Relaxed surfaces of ZrV5C6 (C2/m)

Miller indices refer to the conventional cell with roughly a = 5.2 Å, b = 9.0 Å, c = 5.2 Å, beta = 109.5°. A slab's termination, or an adsorbate's site, needn't be the most stable one. Unless it was free, the lattice is the bulk crystal's, which may come from another functional.

A (131) slab (30 C, 25 V and 5 Zr atoms, net moment 0.7 μB), relaxed in r2SCAN:
60
Lattice="6.7156 0 0 -2.6798 8.0698 0 0 0 23.677" pbc="T T F"
Zr 0.008 6.718 7.447
C 2.012 0.78 7.515
C 6.012 2.013 7.536
C 3.355 3.353 7.642
C 0.707 4.598 7.569
C 4.615 5.986 7.578
C 2.122 7.42 7.578
V 6.672 0.004 7.767
V 4.018 1.388 7.773
V 1.403 2.7 7.798
V 5.357 3.985 7.775
V 2.722 5.324 7.754
C 2.69 5.367 9.617
V 2.061 0.563 9.738
C 3.957 1.312 9.719
C 1.443 2.722 9.716
C -1.355 4.096 9.716
V 0.613 4.794 9.726
V -1.918 6.068 9.718
C 0.006 6.715 9.683
V 1.927 7.386 9.735
C 4.055 7.975 9.694
Zr -0.647 2.005 9.801
V 3.376 3.333 9.776
C 2.014 0.661 11.712
V 4.036 1.334 11.839
V -1.33 4.058 11.843
C 0.598 4.671 11.846
Zr 2.696 5.369 11.839
C -1.921 6.066 11.831
V 0.006 6.679 11.834
C 2.019 7.464 11.821
V -2.644 7.998 11.774
V 1.321 2.739 11.903
C 3.373 3.273 11.856
C -0.658 2.006 11.965
Zr 2.003 0.662 13.877
V 6.011 2.105 13.939
V 3.465 3.351 13.942
V 2.016 7.405 13.901
C 4.115 1.355 13.958
C 1.337 2.763 13.984
C -1.329 4.022 13.994
V 0.594 4.669 13.959
V -1.937 5.943 13.951
C 0.032 6.641 13.961
C 3.949 8.016 13.961
C 2.702 5.37 14.06
V 4.054 1.279 15.904
V 1.4 2.663 15.91
V 2.67 5.413 15.923
V 0.035 6.752 15.902
V 3.989 8.037 15.879
C 2.037 7.385 16.035
C 2.06 0.654 16.141
C 3.271 3.317 16.099
C 0.778 4.751 16.099
C -2.031 6.14 16.109
C 6.06 1.887 16.162
Zr -1.331 4.019 16.23

A (10-1) slab (30 C, 25 V and 5 Zr atoms, net moment 1.7 μB), relaxed in r2SCAN:
60
Lattice="6.0083 0 0 0 9.0142 0 0 0 23.6606" pbc="T T F"
C 3.049 0 7.504
Zr 4.511 4.507 7.461
C 6 0 7.592
C 0.059 2.919 7.559
C 2.916 2.943 7.574
C 0.059 6.095 7.559
C 2.916 6.072 7.574
V 4.508 1.446 7.75
V 1.523 4.507 7.74
V 4.508 7.568 7.75
V 1.456 1.508 7.785
V 1.456 7.506 7.785
C 1.522 4.507 9.601
C 1.42 1.577 9.704
C 4.548 1.555 9.705
V 3.089 3.042 9.73
V 5.936 3.031 9.729
C 4.501 4.507 9.687
V 3.089 5.973 9.73
V 5.936 5.983 9.729
C 1.42 7.437 9.704
C 4.548 7.459 9.705
Zr 2.977 0 9.774
V 5.957 0 9.754
C 0.016 0 11.727
V 1.489 1.532 11.83
V 4.493 1.527 11.83
C 3.056 2.949 11.833
C 5.93 2.949 11.827
Zr 1.489 4.507 11.83
V 4.493 4.507 11.83
C 3.056 6.065 11.833
C 5.93 6.065 11.827
V 1.489 7.482 11.83
V 4.493 7.487 11.83
C 2.962 0 11.934
Zr 0.001 0 13.886
V 3.029 0 13.907
V 3.05 3.031 13.932
V 5.897 3.042 13.931
V 3.05 5.983 13.932
V 5.897 5.973 13.931
C 1.558 1.577 13.957
C 4.438 1.555 13.956
C 4.485 4.507 13.973
C 1.558 7.437 13.957
C 4.438 7.459 13.956
C 1.456 4.507 14.06
V 4.478 1.446 15.911
V 1.522 1.508 15.876
V 1.455 4.507 15.921
V 1.522 7.506 15.876
V 4.478 7.568 15.911
C 2.986 0 16.069
C 0.062 2.943 16.087
C 2.919 2.919 16.101
C 0.062 6.072 16.087
C 2.919 6.095 16.101
C 5.937 0 16.157
Zr 4.475 4.507 16.199

A (131) slab (24 C, 20 V and 4 Zr atoms), relaxed in r2SCAN:
48
Lattice="6.7156 0 0 -2.6798 8.0698 0 0 0 21.5526" pbc="T T F"
C 2.001 0.773 7.546
C 6.008 2.007 7.539
C 0.695 4.595 7.548
Zr 0.003 6.718 7.459
C 3.355 3.347 7.635
C 4.608 5.995 7.583
C 2.109 7.421 7.594
V 2.716 5.312 7.744
V 4.018 1.393 7.773
V 1.374 2.688 7.802
V 5.356 3.988 7.771
V 3.984 8.064 7.776
C 2.687 5.365 9.584
C 3.944 1.311 9.711
C 1.427 2.702 9.719
C 5.353 4.093 9.684
V -1.896 6.077 9.749
C 0.005 6.721 9.685
V 1.908 7.386 9.749
C 4.05 7.972 9.69
V 2.046 0.594 9.768
Zr -0.663 1.995 9.801
V 3.335 3.311 9.779
V 0.623 4.777 9.761
V 3.926 1.301 11.804
V 1.407 2.601 11.792
V -1.305 4.066 11.774
C 0.604 4.676 11.833
Zr 2.693 5.382 11.752
C -1.913 6.067 11.842
V -0.016 6.784 11.785
V -2.557 8.061 11.803
C 2.025 0.657 11.868
C 3.393 3.285 11.869
C 2.016 7.476 11.862
C -0.656 2.013 11.969
V -0.686 2.065 13.809
V 3.39 3.39 13.781
V 0.656 4.689 13.751
V -1.988 5.985 13.78
V 2.082 7.384 13.776
C -1.324 4.03 13.917
C 4.137 1.382 13.969
C 1.335 2.783 14.005
C 2.738 5.371 14.014
C 0.029 6.605 14.007
C 3.957 8.026 13.959
Zr 2.027 0.66 14.094

A (131) slab with H added as an adsorbate (24 C, 1 H, 20 V and 4 Zr atoms), relaxed in r2SCAN with the first 24 atoms held:
49
Lattice="6.7156 0 0 -2.6798 8.0698 0 0 0 21.5526" pbc="T T F"
Zr 0.003 6.717 6.208
C 2.001 0.772 6.296
C 6.008 2.007 6.29
C 0.694 4.594 6.299
C 4.609 5.995 6.333
C 2.11 7.422 6.343
C 3.355 3.347 6.385
V 4.017 1.392 6.523
V 5.356 3.987 6.522
V 2.717 5.313 6.494
V 3.986 8.064 6.526
V 1.375 2.689 6.552
C 2.687 5.366 8.334
C 5.353 4.093 8.434
C 0.005 6.721 8.435
C 4.05 7.972 8.44
V 2.046 0.593 8.518
C 3.944 1.311 8.46
C 1.427 2.702 8.469
V 3.336 3.312 8.529
V 0.624 4.776 8.51
V -1.896 6.077 8.499
V 1.909 7.385 8.499
Zr -0.663 1.995 8.55
V 3.917 1.298 10.531
V 1.406 2.605 10.527
V -1.3 4.058 10.511
Zr 2.694 5.385 10.544
V -0.017 6.782 10.523
V -2.555 8.065 10.534
C 2.021 0.657 10.605
C 3.4 3.278 10.613
C 0.605 4.672 10.566
C -1.908 6.069 10.576
C 2.015 7.486 10.6
C -0.647 2.012 10.71
V -0.662 2.062 12.548
V 3.434 3.316 12.503
V 0.61 4.66 12.469
V -1.917 6 12.497
V 2.065 7.48 12.498
C 4.137 1.381 12.721
C -1.316 4.021 12.671
C 3.957 8.035 12.716
Zr 2.015 0.664 12.831
C 1.331 2.777 12.761
C 0.013 6.603 12.756
C 2.723 5.373 12.882
H 2.644 5.396 13.984

A (131) slab with Cl added as an adsorbate (24 C, 1 Cl, 20 V and 4 Zr atoms), relaxed in r2SCAN with the first 24 atoms held:
49
Lattice="6.7156 0 0 -2.6798 8.0698 0 0 0 21.5526" pbc="T T F"
Zr 0.003 6.717 6.208
C 2.001 0.772 6.296
C 6.008 2.007 6.29
C 0.694 4.594 6.299
C 4.609 5.995 6.333
C 2.11 7.422 6.343
C 3.355 3.347 6.385
V 4.017 1.392 6.523
V 5.356 3.987 6.522
V 2.717 5.313 6.494
V 3.986 8.064 6.526
V 1.375 2.689 6.552
C 2.687 5.366 8.334
C 5.353 4.093 8.434
C 0.005 6.721 8.435
C 4.05 7.972 8.44
V 2.046 0.593 8.518
C 3.944 1.311 8.46
C 1.427 2.702 8.469
V 3.336 3.312 8.529
V 0.624 4.776 8.51
V -1.896 6.077 8.499
V 1.909 7.385 8.499
Zr -0.663 1.995 8.55
V -1.294 4.075 10.524
Zr 2.691 5.383 10.501
V -0.02 6.805 10.543
C 2.03 0.657 10.645
V 3.901 1.29 10.56
V 1.418 2.568 10.558
C 3.394 3.282 10.615
C 0.606 4.675 10.577
C -1.913 6.07 10.59
C 2.01 7.478 10.604
V -2.53 8.069 10.572
C -0.646 2.013 10.716
V 3.391 3.379 12.526
V 0.659 4.693 12.499
V -1.986 5.992 12.529
V 2.078 7.396 12.522
V -0.681 2.059 12.556
C 4.127 1.379 12.699
C 1.337 2.778 12.724
C -1.322 4.029 12.655
C 0.029 6.614 12.73
C 3.964 8.035 12.686
C 2.735 5.377 12.753
Zr 2.027 0.661 13.19
Cl 2.018 0.656 15.576
